Relaxed structures from a DFT study of Ru(C2H4)Cp(CO)2 adsorbed on Ru(0001)

They can include metastable forms and reference structures, such as a clean host or a free molecule. Learned potentials proposed many of the starting structures, and made any amorphous part.

A slab (C9H9O2Ru101), relaxed in rev-vdW-DF2 with the first 50 atoms held:
121
Lattice="13.5531 0 0 -6.7765 11.7373 0 0 0 25" pbc="T T F"
Ru 0 1.565 6
Ru 2.711 1.565 6
Ru 5.421 1.565 6
Ru 8.132 1.565 6
Ru 10.842 1.565 6
Ru -1.355 3.912 6
Ru 1.355 3.912 6
Ru 4.066 3.912 6
Ru 6.777 3.912 6
Ru 9.487 3.912 6
Ru -2.711 6.26 6
Ru 0 6.26 6
Ru 2.711 6.26 6
Ru 5.421 6.26 6
Ru 8.132 6.26 6
Ru -4.066 8.607 6
Ru -1.355 8.607 6
Ru 1.355 8.607 6
Ru 4.066 8.607 6
Ru 6.776 8.607 6
Ru -5.421 10.955 6
Ru -2.711 10.955 6
Ru 0 10.955 6
Ru 2.711 10.955 6
Ru 5.421 10.955 6
Ru 1.355 0.782 8.138
Ru 4.066 0.782 8.138
Ru 6.777 0.782 8.138
Ru 9.487 0.782 8.138
Ru 12.198 0.782 8.138
Ru 0 3.13 8.138
Ru 2.711 3.13 8.138
Ru 5.421 3.13 8.138
Ru 8.132 3.13 8.138
Ru 10.843 3.13 8.138
Ru -1.355 5.477 8.138
Ru 1.355 5.477 8.138
Ru 4.066 5.477 8.138
Ru 6.777 5.477 8.138
Ru 9.487 5.477 8.138
Ru -2.711 7.825 8.138
Ru 0 7.825 8.138
Ru 2.711 7.825 8.138
Ru 5.421 7.825 8.138
Ru 8.132 7.825 8.138
Ru -4.066 10.172 8.138
Ru -1.355 10.172 8.138
Ru 1.355 10.172 8.138
Ru 4.066 10.172 8.138
Ru 6.777 10.172 8.138
Ru 4.047 3.919 10.228
Ru -0.006 1.562 10.273
Ru 2.729 1.575 10.269
Ru 5.408 1.563 10.271
Ru 8.136 1.569 10.275
Ru 10.845 1.562 10.272
Ru -1.356 3.913 10.281
Ru 1.352 3.911 10.275
Ru 6.789 3.923 10.255
Ru 9.492 3.91 10.289
Ru 5.419 6.248 10.279
Ru -2.716 6.262 10.277
Ru 0.001 6.266 10.279
Ru 2.713 6.26 10.275
Ru 8.129 6.262 10.277
Ru -4.062 8.611 10.278
Ru -1.347 8.602 10.278
Ru 1.357 8.606 10.268
Ru 4.065 8.606 10.275
Ru 6.774 8.608 10.272
Ru -5.418 10.95 10.286
Ru -2.706 10.973 10.267
Ru -0.002 10.955 10.286
Ru 2.712 10.951 10.277
Ru 5.417 10.95 10.268
Ru 6.849 0.74 12.332
Ru 9.508 0.761 12.335
Ru 12.177 0.777 12.333
Ru 10.864 3.124 12.335
Ru -0.033 3.153 12.331
Ru -1.346 5.481 12.342
Ru 1.348 5.477 12.337
Ru 4.059 5.489 12.341
Ru 6.782 5.509 12.331
Ru 9.493 5.49 12.338
Ru -2.712 7.793 12.333
Ru 0.013 7.817 12.343
Ru 2.716 7.814 12.34
Ru 5.429 7.817 12.341
Ru 8.13 7.823 12.338
Ru -4.082 10.137 12.337
Ru 6.756 10.146 12.33
Ru 1.369 10.168 12.334
Ru 4.064 10.168 12.343
Ru 1.289 0.753 12.353
Ru 5.438 3.134 12.379
Ru 8.166 3.135 12.363
Ru 2.72 3.173 12.421
Ru -1.356 10.167 12.376
Ru 4.112 0.749 12.589
C 2.657 1.633 13.829
C 6.224 2.666 14.099
C -2.431 11.125 14.223
H -1.648 10.262 14.267
O 1.701 1.076 14.454
H -3.393 10.64 14.524
O 7.343 2.629 14.598
Ru 4.276 2.574 14.766
H 3.909 5.588 15.128
C 4.784 0.425 15.227
H 5.871 0.404 15.376
H 1.769 3.99 15.552
C 3.908 4.654 15.692
C 2.775 3.815 15.928
H 4.261 0.294 16.184
C 5.036 4.054 16.326
H 6.055 4.433 16.304
C 3.198 2.696 16.71
C 4.607 2.846 16.952
H 2.562 1.884 17.05
H 5.24 2.165 17.515

A slab (C9H9O2Ru101), relaxed in rev-vdW-DF2 with the first 50 atoms held:
121
Lattice="13.5531 0 0 -6.7765 11.7373 0 0 0 25" pbc="T T F"
Ru 0 1.565 6
Ru 2.711 1.565 6
Ru 5.421 1.565 6
Ru 8.132 1.565 6
Ru 10.842 1.565 6
Ru -1.355 3.912 6
Ru 1.355 3.912 6
Ru 4.066 3.912 6
Ru 6.777 3.912 6
Ru 9.487 3.912 6
Ru -2.711 6.26 6
Ru 0 6.26 6
Ru 2.711 6.26 6
Ru 5.421 6.26 6
Ru 8.132 6.26 6
Ru -4.066 8.607 6
Ru -1.355 8.607 6
Ru 1.355 8.607 6
Ru 4.066 8.607 6
Ru 6.776 8.607 6
Ru -5.421 10.955 6
Ru -2.711 10.955 6
Ru 0 10.955 6
Ru 2.711 10.955 6
Ru 5.421 10.955 6
Ru 1.355 0.782 8.138
Ru 4.066 0.782 8.138
Ru 6.777 0.782 8.138
Ru 9.487 0.782 8.138
Ru 12.198 0.782 8.138
Ru 0 3.13 8.138
Ru 2.711 3.13 8.138
Ru 5.421 3.13 8.138
Ru 8.132 3.13 8.138
Ru 10.843 3.13 8.138
Ru -1.355 5.477 8.138
Ru 1.355 5.477 8.138
Ru 4.066 5.477 8.138
Ru 6.777 5.477 8.138
Ru 9.487 5.477 8.138
Ru -2.711 7.825 8.138
Ru 0 7.825 8.138
Ru 2.711 7.825 8.138
Ru 5.421 7.825 8.138
Ru 8.132 7.825 8.138
Ru -4.066 10.172 8.138
Ru -1.355 10.172 8.138
Ru 1.355 10.172 8.138
Ru 4.066 10.172 8.138
Ru 6.777 10.172 8.138
Ru 0.003 1.561 10.273
Ru 2.709 1.562 10.268
Ru 5.418 1.567 10.278
Ru 8.136 1.563 10.277
Ru 10.846 1.569 10.277
Ru -1.354 3.916 10.272
Ru 1.357 3.912 10.269
Ru 4.068 3.915 10.268
Ru 6.787 3.897 10.262
Ru 9.49 3.909 10.281
Ru -2.698 6.253 10.27
Ru -0.003 6.257 10.272
Ru 2.716 6.26 10.273
Ru 5.424 6.266 10.27
Ru 8.132 6.281 10.306
Ru -4.084 8.597 10.307
Ru -1.351 8.606 10.281
Ru 1.354 8.602 10.277
Ru 4.06 8.607 10.257
Ru 6.768 8.612 10.251
Ru -5.425 10.949 10.27
Ru -2.692 10.952 10.263
Ru 0.003 10.952 10.277
Ru 2.714 10.953 10.276
Ru 5.419 10.96 10.257
Ru 1.344 0.824 12.323
Ru 4.088 0.803 12.324
Ru 6.783 0.778 12.335
Ru 9.495 0.774 12.341
Ru 12.196 0.799 12.334
Ru 0.005 3.133 12.339
Ru 2.718 3.127 12.331
Ru 5.414 3.101 12.324
Ru 8.147 3.097 12.332
Ru 10.855 3.113 12.34
Ru 6.764 5.39 12.349
Ru -1.312 5.452 12.336
Ru 1.356 5.472 12.339
Ru 4.024 5.467 12.323
Ru 0.022 7.822 12.34
Ru 2.697 7.819 12.334
Ru -1.319 10.175 12.333
Ru 1.367 10.17 12.341
Ru 4.063 10.174 12.33
Ru 9.513 5.457 12.36
Ru -2.681 7.811 12.361
Ru 5.397 7.834 12.444
Ru -3.998 10.226 12.351
Ru 6.755 10.191 12.444
Ru 8.196 7.788 12.536
C 6.225 6.854 13.978
C -5.546 9.991 13.982
C 9.421 7.083 14.125
H 9.559 5.949 14.284
H -3.072 7.515 14.279
O 6.305 5.716 14.482
O -4.52 10.491 14.485
Ru 6.649 8.684 14.761
H 4.819 11.041 15.219
C 8.554 7.603 15.254
H 3.712 8.583 15.344
H -4.457 8.351 15.843
C 4.642 8.886 15.82
C 5.228 10.184 15.751
H 8.188 6.779 15.877
C 6.455 10.155 16.493
C 5.507 8.049 16.6
H 7.145 10.986 16.619
H 5.344 6.999 16.831
C 6.613 8.845 17.025
H 7.448 8.502 17.631

A slab (C9H9O2Ru101), relaxed in rev-vdW-DF2 with the first 50 atoms held:
121
Lattice="13.5531 0 0 -6.7765 11.7373 0 0 0 25" pbc="T T F"
Ru 0 1.565 6
Ru 2.711 1.565 6
Ru 5.421 1.565 6
Ru 8.132 1.565 6
Ru 10.842 1.565 6
Ru -1.355 3.912 6
Ru 1.355 3.912 6
Ru 4.066 3.912 6
Ru 6.777 3.912 6
Ru 9.487 3.912 6
Ru -2.711 6.26 6
Ru 0 6.26 6
Ru 2.711 6.26 6
Ru 5.421 6.26 6
Ru 8.132 6.26 6
Ru -4.066 8.607 6
Ru -1.355 8.607 6
Ru 1.355 8.607 6
Ru 4.066 8.607 6
Ru 6.776 8.607 6
Ru -5.421 10.955 6
Ru -2.711 10.955 6
Ru 0 10.955 6
Ru 2.711 10.955 6
Ru 5.421 10.955 6
Ru 1.355 0.782 8.138
Ru 4.066 0.782 8.138
Ru 6.777 0.782 8.138
Ru 9.487 0.782 8.138
Ru 12.198 0.782 8.138
Ru 0 3.13 8.138
Ru 2.711 3.13 8.138
Ru 5.421 3.13 8.138
Ru 8.132 3.13 8.138
Ru 10.843 3.13 8.138
Ru -1.355 5.477 8.138
Ru 1.355 5.477 8.138
Ru 4.066 5.477 8.138
Ru 6.777 5.477 8.138
Ru 9.487 5.477 8.138
Ru -2.711 7.825 8.138
Ru 0 7.825 8.138
Ru 2.711 7.825 8.138
Ru 5.421 7.825 8.138
Ru 8.132 7.825 8.138
Ru -4.066 10.172 8.138
Ru -1.355 10.172 8.138
Ru 1.355 10.172 8.138
Ru 4.066 10.172 8.138
Ru 6.777 10.172 8.138
Ru 0.003 1.56 10.273
Ru 2.709 1.562 10.268
Ru 5.418 1.567 10.278
Ru 8.136 1.564 10.277
Ru 10.847 1.569 10.277
Ru -1.354 3.916 10.272
Ru 1.357 3.911 10.269
Ru 4.068 3.915 10.268
Ru 6.788 3.898 10.263
Ru 9.491 3.909 10.281
Ru -2.698 6.253 10.27
Ru -0.003 6.257 10.272
Ru 2.716 6.259 10.274
Ru 5.425 6.266 10.27
Ru 8.132 6.281 10.308
Ru -4.084 8.596 10.306
Ru -1.351 8.606 10.281
Ru 1.354 8.602 10.277
Ru 4.06 8.607 10.257
Ru 6.768 8.613 10.251
Ru -5.425 10.949 10.27
Ru -2.692 10.953 10.262
Ru 0.003 10.952 10.277
Ru 2.714 10.953 10.276
Ru 5.419 10.96 10.257
Ru 1.343 0.823 12.324
Ru 4.087 0.803 12.324
Ru 6.783 0.779 12.335
Ru 9.495 0.774 12.341
Ru 12.196 0.797 12.335
Ru 0.005 3.132 12.339
Ru 2.717 3.125 12.331
Ru 5.415 3.1 12.324
Ru 8.147 3.098 12.333
Ru 10.856 3.113 12.34
Ru -1.312 5.452 12.336
Ru 1.355 5.472 12.339
Ru 4.024 5.466 12.323
Ru 0.021 7.822 12.34
Ru 2.695 7.818 12.334
Ru -3.996 10.226 12.348
Ru -1.319 10.176 12.332
Ru 1.366 10.17 12.341
Ru 4.063 10.174 12.331
Ru 6.763 5.392 12.351
Ru 9.514 5.458 12.361
Ru -2.68 7.813 12.359
Ru 5.393 7.834 12.443
Ru 6.757 10.188 12.443
Ru 8.196 7.788 12.536
C 6.187 6.85 13.983
C -5.531 9.953 13.975
C 9.417 7.078 14.127
H 9.578 5.944 14.279
H -3.087 7.529 14.286
O 6.265 5.712 14.486
O -4.506 10.453 14.481
Ru 6.646 8.679 14.76
H 3.697 9.202 15.195
C 8.529 7.562 15.255
H 5.368 11.315 15.373
C 4.642 9.226 15.736
H 8.149 6.715 15.835
C 5.522 10.342 15.835
H -4.496 8.286 15.887
C 5.224 8.138 16.466
H 4.804 7.141 16.569
C 6.656 9.947 16.619
H -6.044 10.573 16.872
C 6.454 8.59 17.019
H 7.136 7.996 17.621

A slab (C9H9O2Ru101), relaxed in rev-vdW-DF2 with the first 50 atoms held:
121
Lattice="13.5531 0 0 -6.7765 11.7373 0 0 0 25" pbc="T T F"
Ru 0 1.565 6
Ru 2.711 1.565 6
Ru 5.421 1.565 6
Ru 8.132 1.565 6
Ru 10.842 1.565 6
Ru -1.355 3.912 6
Ru 1.355 3.912 6
Ru 4.066 3.912 6
Ru 6.777 3.912 6
Ru 9.487 3.912 6
Ru -2.711 6.26 6
Ru 0 6.26 6
Ru 2.711 6.26 6
Ru 5.421 6.26 6
Ru 8.132 6.26 6
Ru -4.066 8.607 6
Ru -1.355 8.607 6
Ru 1.355 8.607 6
Ru 4.066 8.607 6
Ru 6.776 8.607 6
Ru -5.421 10.955 6
Ru -2.711 10.955 6
Ru 0 10.955 6
Ru 2.711 10.955 6
Ru 5.421 10.955 6
Ru 1.355 0.782 8.138
Ru 4.066 0.782 8.138
Ru 6.777 0.782 8.138
Ru 9.487 0.782 8.138
Ru 12.198 0.782 8.138
Ru 0 3.13 8.138
Ru 2.711 3.13 8.138
Ru 5.421 3.13 8.138
Ru 8.132 3.13 8.138
Ru 10.843 3.13 8.138
Ru -1.355 5.477 8.138
Ru 1.355 5.477 8.138
Ru 4.066 5.477 8.138
Ru 6.777 5.477 8.138
Ru 9.487 5.477 8.138
Ru -2.711 7.825 8.138
Ru 0 7.825 8.138
Ru 2.711 7.825 8.138
Ru 5.421 7.825 8.138
Ru 8.132 7.825 8.138
Ru -4.066 10.172 8.138
Ru -1.355 10.172 8.138
Ru 1.355 10.172 8.138
Ru 4.066 10.172 8.138
Ru 6.777 10.172 8.138
Ru 9.492 3.895 10.25
Ru -1.334 8.617 10.221
Ru -0.002 1.566 10.28
Ru 2.709 1.565 10.268
Ru 5.418 1.569 10.279
Ru 8.13 1.563 10.272
Ru 10.846 1.558 10.277
Ru -1.362 3.929 10.289
Ru 1.351 3.914 10.277
Ru 4.065 3.911 10.262
Ru 6.768 3.911 10.278
Ru -2.705 6.252 10.255
Ru -0.007 6.264 10.283
Ru 2.707 6.256 10.277
Ru 5.413 6.26 10.281
Ru 8.137 6.269 10.269
Ru -4.074 8.604 10.262
Ru 1.353 8.606 10.273
Ru 4.067 8.608 10.288
Ru 6.789 8.597 10.291
Ru 5.424 10.947 10.277
Ru -5.429 10.959 10.278
Ru -2.713 10.965 10.279
Ru 0.009 10.959 10.265
Ru 2.711 10.959 10.274
Ru 1.342 0.81 12.331
Ru 4.079 0.806 12.33
Ru 6.777 0.785 12.337
Ru 9.488 0.786 12.338
Ru 12.195 0.772 12.341
Ru -0.014 3.084 12.327
Ru 2.722 3.117 12.334
Ru 5.402 3.109 12.333
Ru 8.143 3.088 12.319
Ru 10.841 3.102 12.338
Ru 1.354 5.432 12.348
Ru 4.028 5.471 12.329
Ru 5.398 7.837 12.34
Ru -2.679 7.907 12.292
Ru 2.735 7.852 12.331
Ru -1.315 10.197 12.306
Ru 1.369 10.205 12.333
Ru 4.07 10.171 12.343
Ru 6.754 10.171 12.339
Ru 9.47 5.397 12.352
Ru 6.723 5.458 12.364
Ru -4.08 10.221 12.366
Ru -1.372 5.473 12.528
Ru 8.161 7.808 12.507
Ru -0.003 7.867 12.467
C 8.179 6.067 13.958
C -3.74 8.652 14.005
C 0.163 5.687 14.329
C 0.665 7.085 14.394
O 7.17 5.588 14.509
Ru -3.531 6.776 14.472
O -3.867 9.78 14.512
H 0.795 4.828 14.61
H 1.7 7.313 14.679
C -0.454 7.923 14.741
C -1.204 5.692 14.859
H -0.317 8.938 15.116
C -1.539 7.058 15.295
H -1.593 4.807 15.361
H 8.882 5.059 16.337
H 8.048 7.42 16.313
H -1.713 7.23 16.368
C 9.113 7.214 16.429
C 9.584 5.888 16.451
H -3.867 8.015 16.901
H -3.043 5.641 16.976

A slab (C9H9O2Ru101), relaxed in rev-vdW-DF2 with the first 50 atoms held:
121
Lattice="13.5531 0 0 -6.7765 11.7373 0 0 0 25" pbc="T T F"
Ru 0 1.565 6
Ru 2.711 1.565 6
Ru 5.421 1.565 6
Ru 8.132 1.565 6
Ru 10.842 1.565 6
Ru -1.355 3.912 6
Ru 1.355 3.912 6
Ru 4.066 3.912 6
Ru 6.777 3.912 6
Ru 9.487 3.912 6
Ru -2.711 6.26 6
Ru 0 6.26 6
Ru 2.711 6.26 6
Ru 5.421 6.26 6
Ru 8.132 6.26 6
Ru -4.066 8.607 6
Ru -1.355 8.607 6
Ru 1.355 8.607 6
Ru 4.066 8.607 6
Ru 6.776 8.607 6
Ru -5.421 10.955 6
Ru -2.711 10.955 6
Ru 0 10.955 6
Ru 2.711 10.955 6
Ru 5.421 10.955 6
Ru 1.355 0.782 8.138
Ru 4.066 0.782 8.138
Ru 6.777 0.782 8.138
Ru 9.487 0.782 8.138
Ru 12.198 0.782 8.138
Ru 0 3.13 8.138
Ru 2.711 3.13 8.138
Ru 5.421 3.13 8.138
Ru 8.132 3.13 8.138
Ru 10.843 3.13 8.138
Ru -1.355 5.477 8.138
Ru 1.355 5.477 8.138
Ru 4.066 5.477 8.138
Ru 6.777 5.477 8.138
Ru 9.487 5.477 8.138
Ru -2.711 7.825 8.138
Ru 0 7.825 8.138
Ru 2.711 7.825 8.138
Ru 5.421 7.825 8.138
Ru 8.132 7.825 8.138
Ru -4.066 10.172 8.138
Ru -1.355 10.172 8.138
Ru 1.355 10.172 8.138
Ru 4.066 10.172 8.138
Ru 6.777 10.172 8.138
Ru 1.353 8.607 10.243
Ru 0 1.559 10.277
Ru 2.711 1.562 10.273
Ru 5.426 1.568 10.283
Ru 8.129 1.562 10.274
Ru 10.837 1.566 10.288
Ru -1.354 3.911 10.273
Ru 1.363 3.914 10.271
Ru 4.068 3.913 10.271
Ru 6.769 3.912 10.27
Ru 9.485 3.918 10.282
Ru 2.717 6.241 10.264
Ru -2.718 6.255 10.267
Ru -0.001 6.272 10.279
Ru 5.415 6.255 10.27
Ru 8.13 6.256 10.278
Ru -4.069 8.611 10.275
Ru -1.346 8.605 10.263
Ru 4.081 8.605 10.255
Ru 6.78 8.607 10.277
Ru -5.425 10.96 10.277
Ru -2.717 10.954 10.272
Ru -0.002 10.954 10.286
Ru 2.708 10.963 10.27
Ru 5.421 10.959 10.279
Ru 1.354 0.786 12.342
Ru 4.065 0.783 12.336
Ru 6.752 0.803 12.345
Ru 9.492 0.799 12.336
Ru 12.198 0.779 12.342
Ru 0.015 3.106 12.33
Ru 2.707 3.089 12.34
Ru 5.415 3.142 12.344
Ru 8.124 3.131 12.337
Ru 10.838 3.097 12.331
Ru 6.758 5.472 12.341
Ru 9.455 5.467 12.337
Ru 5.451 7.839 12.332
Ru 8.102 7.835 12.327
Ru 2.743 7.865 12.331
Ru -4.09 10.195 12.33
Ru -1.385 10.202 12.329
Ru 4.085 10.174 12.334
Ru 6.767 10.168 12.34
Ru -1.372 5.434 12.433
Ru 1.319 5.428 12.39
Ru 4.094 5.463 12.438
Ru -2.756 7.838 12.418
Ru -0.019 7.827 12.425
Ru 1.361 10.197 12.397
C 2.719 6.278 13.697
C -2.18 5.76 14.514
C -0.771 6.036 14.512
C -2.905 7.05 14.505
C -0.564 7.514 14.492
C -1.931 8.107 14.489
Ru 1.605 8.568 14.521
C 1.001 10.38 14.52
H -2.612 4.855 14.944
H -0.025 5.365 14.941
O 2.399 6.508 14.888
H -3.903 7.159 14.932
H -2.12 9.103 14.896
O 0.639 11.319 15.157
H 0.042 7.894 15.407
H 4.2 8.466 15.416
H 3.687 10.236 15.403
C 3.409 9.197 15.601
C 2.378 8.906 16.524
H 2.378 7.946 17.047
H 1.847 9.718 17.025
